Relaxed crystal structures

Ti2TaN3 (P-3m1), relaxed in r2SCAN:
{"group": "P-3m1", "cell": {"a": 3.027, "c": 7.473}, "sites": [["Ta", "1a", 0, 0, 0], ["Ti", "2d", "1/3", "2/3", 0.338], ["N", "2d", "1/3", "2/3", 0.8253], ["N", "1b", 0, 0, 0.5]]}

NiTi17N18 (P4/mmm), relaxed in r2SCAN:
{"group": "P4/mmm", "cell": {"a": 8.978, "c": 4.222}, "sites": [["Ni", "1a", 0, 0, 0], ["Ti", "4l", 0.332, 0, 0], ["Ti", "4j", 0.3366, 0.3366, 0], ["Ti", "4k", 0.165, 0.165, 0.5], ["Ti", "4o", 0.1648, 0.5, 0.5], ["Ti", "1d", 0.5, 0.5, 0.5], ["N", "1b", 0, 0, 0.5], ["N", "4j", 0.1675, 0.1675, 0], ["N", "4n", 0.1664, 0.5, 0], ["N", "1c", 0.5, 0.5, 0], ["N", "4m", 0.3326, 0, 0.5], ["N", "4k", 0.3328, 0.3328, 0.5]]}

PtTi35N36 (P4/mmm), relaxed in r2SCAN:
{"group": "P4/mmm", "cell": {"a": 12.738, "c": 4.235}, "sites": [["Pt", "1a", 0, 0, 0], ["Ti", "4l", 0.3403, 0, 0], ["Ti", "4j", 0.1662, 0.1662, 0], ["Ti", "4n", 0.168, 0.5, 0], ["Ti", "4j", 0.3333, 0.3333, 0], ["Ti", "1c", 0.5, 0.5, 0], ["Ti", "4m", 0.1683, 0, 0.5], ["Ti", "2e", 0, 0.5, 0.5], ["Ti", "8q", 0.3317, 0.167, 0.5], ["Ti", "4o", 0.3327, 0.5, 0.5], ["N", "1b", 0, 0, 0.5], ["N", "4l", 0.1777, 0, 0], ["N", "2f", 0, 0.5, 0], ["N", "8p", 0.3334, 0.167, 0], ["N", "4n", 0.3339, 0.5, 0], ["N", "4m", 0.3342, 0, 0.5], ["N", "4k", 0.1657, 0.1657, 0.5], ["N", "4o", 0.1669, 0.5, 0.5], ["N", "4k", 0.3336, 0.3336, 0.5], ["N", "1d", 0.5, 0.5, 0.5]]}

PdTi35N36 (P4/mmm), relaxed in r2SCAN:
{"group": "P4/mmm", "cell": {"a": 12.736, "c": 4.231}, "sites": [["Pd", "1a", 0, 0, 0], ["Ti", "4l", 0.3399, 0, 0], ["Ti", "4j", 0.1651, 0.1651, 0], ["Ti", "4n", 0.1675, 0.5, 0], ["Ti", "4j", 0.3333, 0.3333, 0], ["Ti", "1c", 0.5, 0.5, 0], ["Ti", "4m", 0.1654, 0, 0.5], ["Ti", "2e", 0, 0.5, 0.5], ["Ti", "8q", 0.3323, 0.1666, 0.5], ["Ti", "4o", 0.3332, 0.5, 0.5], ["N", "1b", 0, 0, 0.5], ["N", "4l", 0.1794, 0, 0], ["N", "2f", 0, 0.5, 0], ["N", "8p", 0.3332, 0.1671, 0], ["N", "4n", 0.3337, 0.5, 0], ["N", "4m", 0.3339, 0, 0.5], ["N", "4k", 0.1659, 0.1659, 0.5], ["N", "4o", 0.1669, 0.5, 0.5], ["N", "4k", 0.3333, 0.3333, 0.5], ["N", "1d", 0.5, 0.5, 0.5]]}

PdTi39N40 (I4/m), relaxed in r2SCAN:
{"group": "I4/m", "cell": {"a": 9.484, "c": 16.966}, "sites": [["Pd", "2a", 0, 0, 0], ["Ti", "2b", 0, 0, 0.5], ["Ti", "8h", 0.2959, 0.0987, 0], ["Ti", "8h", 0.206, 0.4065, 0], ["Ti", "16i", 0.0975, 0.1983, 0.124], ["Ti", "8g", 0, 0.5, 0.1241], ["Ti", "16i", 0.397, 0.2984, 0.1249], ["Ti", "4e", 0, 0, 0.2551], ["Ti", "16i", 0.2985, 0.099, 0.2499], ["N", "8h", 0.1072, 0.2159, 0], ["N", "4e", 0, 0, 0.1352], ["N", "4c", 0, 0.5, 0], ["N", "8h", 0.3973, 0.3002, 0], ["N", "4e", 0, 0, 0.3766], ["N", "16i", 0.2987, 0.0998, 0.1247], ["N", "16i", 0.1996, 0.4008, 0.1251], ["N", "16i", 0.1005, 0.2004, 0.2501], ["N", "4d", 0, 0.5, 0.25]]}

CuTi35N36 (P4/mmm), relaxed in r2SCAN:
{"group": "P4/mmm", "cell": {"a": 12.706, "c": 4.228}, "sites": [["Cu", "1a", 0, 0, 0], ["Ti", "4l", 0.3382, 0, 0], ["Ti", "4j", 0.1643, 0.1643, 0], ["Ti", "4n", 0.1672, 0.5, 0], ["Ti", "4j", 0.333, 0.333, 0], ["Ti", "1c", 0.5, 0.5, 0], ["Ti", "4m", 0.1623, 0, 0.5], ["Ti", "2e", 0, 0.5, 0.5], ["Ti", "8q", 0.3322, 0.1661, 0.5], ["Ti", "4o", 0.3331, 0.5, 0.5], ["N", "1b", 0, 0, 0.5], ["N", "4l", 0.1734, 0, 0], ["N", "2f", 0, 0.5, 0], ["N", "8p", 0.3328, 0.1665, 0], ["N", "4n", 0.3334, 0.5, 0], ["N", "4m", 0.3327, 0, 0.5], ["N", "4k", 0.1662, 0.1662, 0.5], ["N", "4o", 0.1666, 0.5, 0.5], ["N", "4k", 0.3331, 0.3331, 0.5], ["N", "1d", 0.5, 0.5, 0.5]]}

CuTi19N20 (Imma), relaxed in r2SCAN:
{"group": "Imma", "cell": {"a": 16.945, "b": 4.225, "c": 21.214}, "sites": [["Cu", "4e", 0, 0.25, 0.0452], ["N", "4e", 0, 0.25, 0.9447], ["N", "4e", 0, 0.25, 0.1559], ["Ti", "4e", 0, 0.25, 0.2537], ["N", "4e", 0, 0.25, 0.3513], ["Ti", "4e", 0, 0.25, 0.449], ["N", "4e", 0, 0.25, 0.5498], ["Ti", "4e", 0, 0.25, 0.6501], ["N", "4e", 0, 0.25, 0.7485], ["Ti", "4e", 0, 0.25, 0.8475], ["N", "8i", 0.1287, 0.25, 0.0499], ["Ti", "8i", 0.1234, 0.25, 0.1487], ["N", "8i", 0.1249, 0.25, 0.2505], ["Ti", "8i", 0.1266, 0.25, 0.3512], ["N", "8i", 0.1242, 0.25, 0.4502], ["Ti", "8i", 0.1248, 0.25, 0.549], ["N", "8i", 0.1254, 0.25, 0.6495], ["Ti", "8i", 0.1246, 0.25, 0.7501], ["N", "8i", 0.1245, 0.25, 0.8503], ["Ti", "8i", 0.1169, 0.25, 0.95], ["Ti", "4c", 0.25, 0.25, 0.25], ["N", "4d", 0.25, 0.25, 0.75], ["N", "8i", 0.2511, 0.25, 0.3502], ["Ti", "8i", 0.248, 0.25, 0.4507], ["N", "8i", 0.2508, 0.25, 0.5499], ["Ti", "8i", 0.2508, 0.25, 0.649]]}

PdTi39N40 (I4), relaxed in r2SCAN:
{"group": "I4", "cell": {"a": 9.481, "c": 16.986}, "sites": [["Pd", "2a", 0, 0, 0.0001], ["Ti", "2a", 0, 0, 0.2335], ["Ti", "2a", 0, 0, 0.4771], ["Ti", "2a", 0, 0, 0.723], ["Ti", "4b", 0, 0.5, 0.1013], ["Ti", "4b", 0, 0.5, 0.3524], ["Ti", "8c", 0.0944, 0.7054, 0.4765], ["Ti", "8c", 0.0974, 0.198, 0.8526], ["Ti", "8c", 0.0983, 0.1999, 0.1012], ["Ti", "8c", 0.0991, 0.7012, 0.2271], ["Ti", "8c", 0.0986, 0.7024, 0.7273], ["Ti", "8c", 0.0986, 0.7039, 0.9761], ["Ti", "8c", 0.1029, 0.2018, 0.3525], ["Ti", "8c", 0.1029, 0.2019, 0.6019], ["N", "2a", 0, 0, 0.1175], ["N", "2a", 0, 0, 0.3537], ["N", "2a", 0, 0, 0.6005], ["N", "2a", 0, 0, 0.8449], ["N", "4b", 0, 0.5, 0.2268], ["N", "4b", 0, 0.5, 0.4768], ["N", "8c", 0.099, 0.6998, 0.3518], ["N", "8c", 0.1004, 0.2003, 0.7267], ["N", "8c", 0.0998, 0.6995, 0.602], ["N", "8c", 0.0999, 0.7009, 0.8518], ["N", "8c", 0.0996, 0.7017, 0.1015], ["N", "8c", 0.1007, 0.201, 0.2273], ["N", "8c", 0.1026, 0.2, 0.4771], ["N", "8c", 0.1067, 0.2148, 0.9744]]}

PdTi39N40 (Cm), relaxed in r2SCAN:
{"group": "Im", "cell": {"a": 9.488, "b": 16.965, "c": 9.487, "beta": 90.03}, "sites": [["Pd", "2a", 0.0371, 0, -0.0154], ["Ti", "2a", 0.5006, 0, 0.4983], ["Ti", "2a", 0.2984, 0, 0.1], ["Ti", "2a", 0.8994, 0, 0.2959], ["Ti", "2a", 0.705, 0, 0.9033], ["Ti", "2a", 0.0984, 0, 0.7039], ["Ti", "2a", 0.2055, 0, 0.4049], ["Ti", "2a", 0.5954, 0, 0.2058], ["Ti", "2a", 0.7934, 0, 0.5949], ["Ti", "2a", 0.4095, 0, 0.7928], ["N", "2a", 0.1028, 0, 0.2176], ["N", "2a", 0.2242, 0, 0.8887], ["N", "2a", 0.7892, 0, 0.1053], ["N", "2a", 0.8899, 0, 0.7874], ["N", "2a", 0.0005, 0, 0.5015], ["N", "2a", 0.5009, 0, 0.0006], ["N", "2a", 0.3972, 0, 0.2996], ["N", "2a", 0.7001, 0, 0.3973], ["N", "2a", 0.6027, 0, 0.6995], ["N", "2a", 0.3003, 0, 0.6018], ["N", "4b", -0.0039, 0.1344, 0.0022], ["N", "4b", 0.5003, 0.1237, 0.5001], ["N", "4b", 0.2985, 0.1246, 0.0999], ["N", "4b", 0.8995, 0.1248, 0.3], ["N", "4b", 0.7006, 0.125, 0.9004], ["N", "4b", 0.0995, 0.1246, 0.7021], ["N", "4b", 0.1996, 0.1251, 0.4007], ["N", "4b", 0.5993, 0.125, 0.2], ["N", "4b", 0.8007, 0.1251, 0.5997], ["N", "4b", 0.401, 0.1255, 0.8004], ["Ti", "4b", 0.0961, 0.1241, 0.1998], ["Ti", "4b", 0.8008, 0.124, 0.0977], ["Ti", "4b", 0.9008, 0.1238, 0.8025], ["Ti", "4b", 0.1991, 0.1246, 0.9019], ["Ti", "4b", 0.0008, 0.1244, 0.5015], ["Ti", "4b", 0.5007, 0.1246, -0.0002], ["Ti", "4b", 0.3973, 0.1247, 0.2987], ["Ti", "4b", 0.7018, 0.1251, 0.398], ["Ti", "4b", 0.6031, 0.1254, 0.7015], ["Ti", "4b", 0.299, 0.1246, 0.6023], ["Ti", "4b", -0.0003, 0.2543, 0.0005], ["Ti", "4b", 0.2988, 0.2499, 0.0993], ["Ti", "4b", 0.9014, 0.2496, 0.2992], ["Ti", "4b", 0.7008, 0.2502, 0.9012], ["Ti", "4b", 0.0993, 0.2498, 0.7016], ["N", "4b", 0.1004, 0.2498, 0.2005], ["N", "4b", 0.7996, 0.2504, 0.1009], ["N", "4b", 0.8995, 0.25, 0.8001], ["N", "4b", 0.2002, 0.2497, 0.8999], ["N", "4b", 0, 0.25, 0.5005]]}
